Relaxed point defects in Ca3Mg5Cu2P6 (P3m1)

Each is one defect in a periodic cell, named by the atoms that it adds and removes. Nearby atoms may have rearranged, and its site needn't be the most stable one. Unless it was free, the lattice is the bulk crystal's, which may come from another functional.

Ca in place of one Cu atom (Ca22Cu13Mg35P42, charge +1), relaxed in r2SCAN+rVV10:
112
Lattice="8.2228 7.1211 0 10.2785 -3.5606 0 4.1114 0 -21.1749" pbc="T T T"
Mg 12.335 -2.373 -20.177
Mg 6.17 1.185 -20.175
Mg 10.28 1.187 -20.205
Mg 14.388 1.187 -20.174
Mg 18.502 1.183 -20.175
Mg 12.335 4.745 -20.176
Mg 16.45 4.749 -20.174
P 10.282 -1.179 -19.397
P 14.393 -1.188 -19.368
P 8.232 2.365 -19.396
P 12.327 2.368 -19.395
P 16.447 2.371 -19.369
P 20.556 2.37 -19.371
P 14.392 5.929 -19.367
Ca 4.111 -0.008 -17.631
Ca 8.231 -0.005 -17.634
Ca 12.331 -0.003 -17.633
Ca 16.451 -0.007 -17.632
Ca 10.28 3.55 -17.633
Ca 14.389 3.55 -17.631
Ca 18.503 3.558 -17.63
P 12.341 -2.375 -15.695
Cu 10.274 -1.201 -15.71
Cu 14.386 -1.204 -15.723
P 6.174 1.187 -15.695
P 10.283 1.186 -15.691
P 14.395 1.186 -15.695
P 18.506 1.184 -15.695
Cu 8.22 2.357 -15.716
Cu 12.329 2.359 -15.713
Cu 16.441 2.358 -15.715
P 12.341 4.747 -15.693
P 16.45 4.749 -15.694
Cu 10.277 5.916 -15.714
Cu 14.386 5.92 -15.722
Ca 4.124 0.001 -13.81
Ca 8.215 0.001 -13.808
Ca 12.347 -0.004 -13.813
Ca 16.446 -0.015 -13.81
Ca 10.277 3.547 -13.813
Ca 14.387 3.564 -13.815
Ca 18.503 3.555 -13.824
P 6.163 -1.176 -11.976
P 10.289 -1.193 -12.033
P 14.403 -1.186 -11.977
P 8.221 2.36 -11.978
P 12.335 2.374 -12.009
P 16.444 2.383 -12.032
P 10.273 5.925 -12.033
Mg 12.351 -2.38 -11.266
Mg 10.284 1.18 -11.253
Mg 14.394 1.192 -11.254
Mg 8.21 4.737 -11.268
Mg 12.333 4.75 -11.254
Mg 16.444 4.766 -11.266
Mg 6.169 1.191 -11.198
Mg 10.304 -1.215 -9.439
Mg 12.334 2.374 -9.391
Mg 16.455 2.413 -9.443
Mg 10.246 5.918 -9.444
Mg 6.16 -1.194 -9.316
Mg 14.383 -1.175 -9.317
Mg 8.243 2.369 -9.318
P 12.317 -2.391 -8.565
P 10.318 1.156 -8.563
P 14.397 1.233 -8.564
P 12.294 4.734 -8.562
P 16.467 4.743 -8.553
P 8.22 4.771 -8.565
P 6.171 1.193 -8.5
Mg 3.763 -0.196 -7.134
Mg 8.57 -0.183 -7.119
Mg 6.171 3.962 -7.149
Mg 12.355 0.035 -7
Mg 10.301 3.527 -6.988
Mg 14.363 3.577 -7.014
Mg 18.52 3.555 -7.047
Ca 6.163 1.201 -5.751
Cu 8.267 -2.441 -5.578
Cu 12.277 -2.352 -5.56
Cu 14.391 1.282 -5.562
Cu 8.281 4.783 -5.565
Cu 10.351 1.161 -5.527
Cu 12.284 4.713 -5.539
P 6.175 -1.412 -5.286
P 10.258 -1.211 -5.293
P 14.189 -1.052 -5.289
P 16.479 2.348 -5.306
P 12.333 2.381 -5.313
P 8.439 2.463 -5.276
P 10.276 5.964 -5.306
Ca 8.304 -0.056 -3.407
Ca 4.019 -0.041 -3.404
Ca 12.304 0.027 -3.406
Ca 14.387 3.518 -3.41
Ca 10.322 3.576 -3.405
Ca 18.504 3.557 -3.429
Ca 6.176 3.658 -3.405
P 6.167 1.185 -1.753
P 8.228 -2.382 -1.646
P 2.05 1.184 -1.642
P 10.282 1.183 -1.633
P 14.391 1.186 -1.637
P 12.333 4.747 -1.635
P 8.226 4.751 -1.645
Mg 6.172 -1.182 -0.887
Mg 4.118 2.363 -0.886
Mg 8.215 2.368 -0.887
Mg 10.281 -1.197 -0.837
Mg 12.336 2.371 -0.839
Mg 16.45 2.374 -0.838
Mg 10.273 5.931 -0.837

Mg in place of one Cu atom (Ca21Cu13Mg36P42, charge +1), relaxed in r2SCAN+rVV10:
112
Lattice="8.2228 7.1211 0 10.2785 -3.5606 0 4.1114 0 -21.1749" pbc="T T T"
Mg 12.334 -2.374 -20.192
Mg 6.17 1.186 -20.191
Mg 10.28 1.185 -20.205
Mg 14.389 1.186 -20.191
Mg 18.502 1.184 -20.191
Mg 12.335 4.744 -20.192
Mg 16.447 4.747 -20.191
P 10.28 -1.187 -19.393
P 14.392 -1.19 -19.381
P 8.229 2.369 -19.393
P 12.331 2.369 -19.393
P 16.447 2.371 -19.38
P 20.558 2.37 -19.382
P 14.391 5.93 -19.38
Ca 4.112 -0.009 -17.636
Ca 8.228 -0.006 -17.639
Ca 12.333 -0.006 -17.638
Ca 16.45 -0.008 -17.637
Ca 10.281 3.551 -17.638
Ca 14.389 3.552 -17.637
Ca 18.504 3.555 -17.636
P 12.342 -2.376 -15.686
Cu 10.276 -1.203 -15.708
Cu 14.387 -1.205 -15.716
P 6.174 1.185 -15.687
P 10.285 1.185 -15.684
P 14.396 1.185 -15.687
P 18.507 1.184 -15.687
Cu 8.22 2.356 -15.713
Cu 12.33 2.358 -15.71
Cu 16.442 2.358 -15.712
P 12.341 4.746 -15.684
P 16.45 4.747 -15.687
Cu 10.277 5.916 -15.71
Cu 14.387 5.918 -15.715
Ca 4.121 -0.002 -13.802
Ca 8.221 -0.002 -13.802
Ca 12.345 -0.005 -13.803
Ca 16.447 -0.012 -13.803
Ca 10.279 3.549 -13.803
Ca 14.39 3.559 -13.804
Ca 18.505 3.554 -13.811
P 6.167 -1.179 -11.959
P 10.289 -1.192 -11.999
P 14.405 -1.191 -11.958
P 8.219 2.361 -11.96
P 12.337 2.371 -11.986
P 16.446 2.377 -11.999
P 10.276 5.926 -12.001
Mg 12.349 -2.379 -11.239
Mg 6.171 1.186 -11.196
Mg 10.282 1.183 -11.231
Mg 14.394 1.188 -11.231
Mg 8.216 4.739 -11.241
Mg 12.335 4.747 -11.232
Mg 16.448 4.758 -11.241
Mg 10.301 -1.206 -9.396
Mg 12.336 2.371 -9.364
Mg 16.452 2.398 -9.397
Mg 10.258 5.922 -9.399
Mg 6.165 -1.193 -9.315
Mg 14.394 -1.184 -9.312
Mg 8.233 2.369 -9.315
P 12.328 -2.386 -8.531
P 10.304 1.169 -8.53
P 14.396 1.214 -8.529
P 12.312 4.738 -8.532
P 16.462 4.745 -8.526
P 8.222 4.761 -8.531
P 6.173 1.185 -8.434
Mg 3.878 -0.138 -7.098
Mg 8.464 -0.122 -7.101
Mg 6.175 3.841 -7.101
Mg 12.35 0.018 -7.006
Mg 10.29 3.557 -7.001
Mg 14.381 3.573 -7.011
Mg 18.515 3.567 -7.027
Mg 6.168 1.196 -5.791
Cu 8.241 -2.39 -5.623
Cu 12.314 -2.354 -5.607
Cu 10.313 1.192 -5.6
Cu 14.391 1.232 -5.607
Cu 12.32 4.729 -5.59
Cu 8.253 4.779 -5.609
P 6.164 -1.259 -5.307
P 10.273 -1.196 -5.31
P 4.047 2.418 -5.308
P 8.291 2.41 -5.304
P 12.33 2.374 -5.308
P 16.452 2.372 -5.313
P 10.275 5.944 -5.312
Ca 4.065 -0.022 -3.431
Ca 8.266 -0.028 -3.434
Ca 12.324 0.011 -3.438
Ca 14.388 3.545 -3.437
Ca 6.17 3.612 -3.433
Ca 10.292 3.563 -3.436
Ca 18.499 3.561 -3.448
P 8.225 -2.379 -1.664
P 2.051 1.184 -1.663
P 6.168 1.185 -1.711
P 10.281 1.182 -1.66
P 14.388 1.188 -1.659
P 12.334 4.745 -1.659
P 8.224 4.75 -1.664
Mg 6.169 -1.187 -0.887
Mg 10.28 -1.194 -0.865
Mg 4.114 2.367 -0.888
Mg 8.22 2.369 -0.889
Mg 12.333 2.37 -0.866
Mg 16.447 2.372 -0.865
Mg 10.276 5.93 -0.865

Cu in place of one Mg atom (Ca21Cu15Mg34P42, charge -1), relaxed in r2SCAN+rVV10:
112
Lattice="8.2228 7.1211 0 10.2785 -3.5606 0 4.1114 0 -21.1749" pbc="T T T"
Mg 12.336 -2.376 -20.209
Mg 6.167 1.186 -20.206
Mg 10.281 1.186 -20.21
Mg 14.391 1.187 -20.209
Mg 18.502 1.186 -20.208
Mg 12.336 4.747 -20.209
Mg 16.446 4.746 -20.208
P 10.28 -1.191 -19.39
P 14.389 -1.188 -19.389
P 8.225 2.371 -19.391
P 12.336 2.372 -19.389
P 16.447 2.372 -19.386
P 20.558 2.369 -19.389
P 14.392 5.929 -19.388
Ca 4.113 -0.007 -17.631
Ca 8.225 -0.006 -17.631
Ca 12.334 -0.005 -17.628
Ca 16.448 -0.007 -17.63
Ca 10.281 3.554 -17.628
Ca 14.391 3.553 -17.626
Ca 18.504 3.555 -17.626
P 12.339 -2.376 -15.679
Cu 10.273 -1.201 -15.686
Cu 14.387 -1.206 -15.7
P 6.174 1.187 -15.717
P 10.286 1.186 -15.678
P 14.395 1.189 -15.681
P 18.506 1.189 -15.679
Cu 8.218 2.357 -15.699
Cu 12.329 2.359 -15.685
Cu 16.44 2.358 -15.687
P 12.339 4.746 -15.68
P 16.452 4.747 -15.677
Cu 10.278 5.917 -15.687
Cu 14.386 5.922 -15.698
Ca 4.132 0.002 -13.754
Ca 8.209 0.008 -13.756
Ca 12.357 -0.017 -13.762
Ca 16.443 -0.025 -13.757
Ca 10.26 3.543 -13.761
Ca 14.39 3.578 -13.76
Ca 18.504 3.556 -13.761
P 10.294 -1.184 -11.967
P 14.452 -1.228 -11.988
P 6.169 -1.117 -11.987
P 8.155 2.338 -11.986
P 12.337 2.37 -11.97
P 16.441 2.384 -11.97
P 10.276 5.919 -11.966
Cu 6.172 1.186 -11.602
Mg 12.368 -2.366 -11.203
Mg 10.249 1.209 -11.204
Mg 14.391 1.153 -11.205
Mg 8.214 4.718 -11.202
Mg 12.368 4.761 -11.204
Mg 16.426 4.774 -11.204
Mg 14.56 -1.287 -9.41
Mg 6.169 -0.993 -9.409
Mg 8.055 2.278 -9.409
Mg 10.296 -1.185 -9.326
Mg 12.337 2.371 -9.323
Mg 16.439 2.388 -9.327
Mg 10.274 5.919 -9.326
P 12.374 -2.367 -8.527
P 14.395 1.146 -8.526
P 10.243 1.21 -8.527
P 8.209 4.716 -8.525
P 12.372 4.77 -8.527
P 16.424 4.781 -8.525
P 6.17 1.188 -8.212
Mg 4.09 -0.007 -6.997
Mg 8.257 -0.002 -7.001
Mg 12.376 -0.011 -7.043
Mg 6.177 3.601 -7
Mg 10.253 3.554 -7.044
Mg 14.396 3.614 -7.047
Mg 18.51 3.57 -7.023
Cu 6.174 1.2 -5.725
Cu 10.296 1.2 -5.665
Cu 14.397 1.215 -5.669
Cu 12.336 4.75 -5.66
Cu 8.225 -2.366 -5.649
Cu 12.341 -2.352 -5.643
Cu 8.239 4.758 -5.642
P 6.161 -1.211 -5.263
P 10.274 -1.187 -5.33
P 4.091 2.391 -5.263
P 8.244 2.383 -5.265
P 12.333 2.374 -5.339
P 16.45 2.373 -5.326
P 10.279 5.939 -5.328
Ca 4.124 0.006 -3.495
Ca 8.209 0.006 -3.498
Ca 12.332 0.007 -3.493
Ca 6.166 3.545 -3.497
Ca 10.286 3.558 -3.492
Ca 14.386 3.554 -3.494
Ca 18.501 3.561 -3.492
P 8.224 -2.377 -1.671
P 2.053 1.184 -1.67
P 6.167 1.185 -1.666
P 10.28 1.183 -1.67
P 14.389 1.188 -1.669
P 8.223 4.747 -1.672
P 12.333 4.744 -1.668
Mg 6.168 -1.192 -0.905
Mg 10.278 -1.191 -0.899
Mg 4.11 2.371 -0.905
Mg 8.224 2.371 -0.905
Mg 12.334 2.37 -0.897
Mg 16.446 2.369 -0.901
Mg 10.279 5.931 -0.9
